Relaxed structures: P63/mmc Zr(0001) on R-3m GaGeTe(0001)

12 cells of Zr(0001) on 7 of GaGeTe(0001), with [01-10] along [41-50]; the film is strained by −4.3% and −4.3% in the plane and +3.3% along its normal. The learned potential PET-MAD placed the film on the substrate, for up to three pairs of terminations. DFT then relaxed up to 6 Å on each side of the interface, with the rest of the substrate held and the rest of the film rigid, and the same atoms of each slab alone.

The interface (Ga28Ge28Te28Zr60), relaxed in r2SCAN+rVV10:
144
Lattice="-2.0269 10.5322 0 -8.1077 -7.0215 0 0 0 48" pbc="T T F"
Te -6.073 -3.508 7.457
Te -8.1 0.002 7.457
Te -4.046 0.002 7.457
Te -10.127 3.513 7.457
Te -6.073 3.513 7.457
Te -2.019 3.513 7.457
Te -4.046 7.024 7.457
Ga -8.101 -2.338 8.713
Ga -4.047 -2.338 8.713
Ga -6.074 1.173 8.713
Ga -2.021 1.173 8.713
Ga -8.101 4.684 8.713
Ga -4.047 4.684 8.713
Ga -2.021 8.194 8.713
Ge -8.107 -2.341 11.136
Ge -4.053 -2.341 11.136
Ge -6.08 1.17 11.136
Ge -2.026 1.17 11.136
Ge -8.107 4.681 11.136
Ge -4.053 4.681 11.136
Ge -2.026 8.192 11.136
Ge -8.108 -4.681 11.948
Ge -6.081 -1.17 11.948
Ge -2.027 -1.17 11.948
Ge -8.108 2.341 11.948
Ge -4.054 2.341 11.948
Ge -6.081 5.851 11.948
Ge -2.027 5.851 11.948
Ga -8.108 -4.681 14.373
Ga -6.081 -1.17 14.373
Ga -2.027 -1.17 14.373
Ga -8.108 2.341 14.373
Ga -4.054 2.341 14.373
Ga -6.081 5.851 14.373
Ga -2.027 5.851 14.373
Te -6.081 -3.511 15.633
Te -8.108 0 15.633
Te -4.054 0 15.633
Te 0 0 15.633
Te -6.081 3.511 15.633
Te -2.027 3.511 15.633
Te -4.054 7.021 15.633
Te -8.108 -4.681 19.199
Te -6.081 -1.17 19.199
Te -2.027 -1.17 19.199
Te -8.108 2.341 19.199
Te -4.054 2.341 19.199
Te -6.081 5.851 19.199
Te -2.027 5.851 19.199
Ga -6.081 -3.511 20.459
Ga -8.108 0 20.459
Ga -4.054 0 20.459
Ga 0 0 20.459
Ga -6.081 3.511 20.459
Ga -2.027 3.511 20.459
Ga -4.054 7.021 20.459
Ge -6.081 -3.511 22.883
Ge -8.108 0 22.883
Ge -4.054 0 22.883
Ge 0 0 22.883
Ge -6.081 3.511 22.883
Ge -2.027 3.511 22.883
Ge -4.054 7.021 22.883
Ge -4.092 -2.346 23.637
Ge -4.036 4.7 23.647
Ge -8.136 -2.361 23.691
Ge -6.053 1.158 23.711
Ge -8.082 4.661 23.707
Ge -2.025 8.221 23.714
Ge -1.998 1.169 23.777
Ga -3.465 -2.452 25.967
Ga -7.981 -1.555 26.008
Ga -6.465 0.398 26.024
Ga -3.054 8.355 25.968
Ga -1.022 1.681 26.101
Ga -8.602 4.626 26.149
Ga -3.916 4.886 26.084
Te -3.607 2.521 27.149
Te -6.203 5.754 27.245
Te -7.599 2.253 27.542
Te -2.078 6.395 27.546
Te -4.742 -0.957 27.793
Te -7.765 -3.318 28.036
Te -1.111 -0.349 28.046
Zr -4.025 4.671 29.251
Zr -5.137 1.642 29.475
Zr -1.85 2.227 29.566
Zr -6.83 4.078 29.697
Zr -4.025 -3.363 29.869
Zr -8.205 0.895 30.038
Zr -1.205 5.147 30.098
Zr -3.168 7.702 30.062
Zr -6.348 -1.334 30.166
Zr -3.087 -0.49 30.16
Zr -9.68 3.433 30.398
Zr -6.761 -4.407 30.467
Zr -3.728 2.914 32.094
Zr -6.782 2.303 32.417
Zr -5.726 5.291 32.396
Zr -4.854 0.092 32.508
Zr -2.856 5.815 32.538
Zr -1.649 0.636 32.556
Zr -0.709 3.43 32.569
Zr -5.641 -2.897 32.746
Zr -2.714 -2.285 32.725
Zr -1.701 8.62 32.725
Zr -7.862 -0.72 32.769
Zr -8.664 4.585 32.962
Zr -7.01 -4.179 35.361
Zr -9.037 -1.839 35.361
Zr -5.997 -1.254 35.361
Zr -2.956 -0.669 35.361
Zr -8.024 1.087 35.361
Zr -4.983 1.672 35.361
Zr -1.943 2.257 35.361
Zr -10.051 3.427 35.361
Zr -7.01 4.012 35.361
Zr -3.97 4.598 35.361
Zr -5.997 6.938 35.361
Zr -2.956 7.523 35.361
Zr -8.705 -3.596 38.024
Zr -5.664 -3.011 38.024
Zr -7.691 -0.671 38.024
Zr -4.651 -0.086 38.024
Zr -1.611 0.5 38.024
Zr -9.718 1.67 38.024
Zr -6.678 2.255 38.024
Zr -3.638 2.84 38.024
Zr -8.705 4.595 38.024
Zr -5.664 5.181 38.024
Zr -2.624 5.766 38.024
Zr -4.651 8.106 38.024
Zr -7.03 -4.199 40.515
Zr -9.056 -1.859 40.515
Zr -6.016 -1.274 40.515
Zr -2.976 -0.689 40.515
Zr -8.043 1.067 40.515
Zr -5.003 1.652 40.515
Zr -1.962 2.237 40.515
Zr -10.07 3.407 40.515
Zr -7.03 3.993 40.515
Zr -3.989 4.578 40.515
Zr -6.016 6.918 40.515
Zr -2.976 7.503 40.515

The strained slab of P63/mmc Zr(0001) alone (Zr60), relaxed in r2SCAN+rVV10:
60
Lattice="-2.0269 10.5322 0 -8.1077 -7.0215 0 0 0 24" pbc="T T F"
Zr -4.069 -3.505 6.803
Zr -5.084 1.763 6.802
Zr -0.025 0.017 6.948
Zr -1.04 5.283 6.952
Zr -7.087 -4.102 7.129
Zr -6.121 -1.188 7.132
Zr -3.08 -0.602 7.14
Zr -8.096 1.165 7.127
Zr -2.089 2.316 7.112
Zr -7.135 4.078 7.134
Zr -4.091 4.664 7.137
Zr -3.106 7.582 7.113
Zr -4.782 0.089 9.525
Zr -0.708 3.549 9.528
Zr -5.794 5.355 9.524
Zr -1.719 8.813 9.523
Zr -6.819 -5.887 9.615
Zr -5.697 -2.929 9.56
Zr -2.774 -2.37 9.56
Zr -7.832 -0.621 9.614
Zr -1.671 0.571 9.602
Zr -6.711 2.338 9.563
Zr -3.787 2.894 9.557
Zr -2.686 5.837 9.604
Zr -7.114 -4.122 12.291
Zr -6.101 -1.196 12.291
Zr -3.061 -0.611 12.291
Zr -8.128 1.144 12.291
Zr -5.088 1.729 12.291
Zr -2.047 2.315 12.291
Zr -7.114 4.07 12.291
Zr -4.074 4.655 12.291
Zr -1.034 5.24 12.291
Zr -6.101 6.995 12.291
Zr -3.061 7.581 12.291
Zr -2.047 10.506 12.291
Zr -5.769 -2.954 14.954
Zr -7.796 -0.613 14.954
Zr -4.755 -0.028 14.954
Zr -1.715 0.557 14.954
Zr -6.782 2.312 14.954
Zr -3.742 2.897 14.954
Zr -0.701 3.483 14.954
Zr -8.809 4.653 14.954
Zr -5.769 5.238 14.954
Zr -2.728 5.823 14.954
Zr -4.755 8.164 14.954
Zr -1.715 8.749 14.954
Zr -7.134 -4.142 17.445
Zr -6.12 -1.216 17.445
Zr -3.08 -0.631 17.445
Zr -8.147 1.124 17.445
Zr -5.107 1.709 17.445
Zr -2.066 2.295 17.445
Zr -7.134 4.05 17.445
Zr -4.093 4.635 17.445
Zr -1.053 5.22 17.445
Zr -6.12 6.976 17.445
Zr -3.08 7.561 17.445
Zr -2.066 10.486 17.445
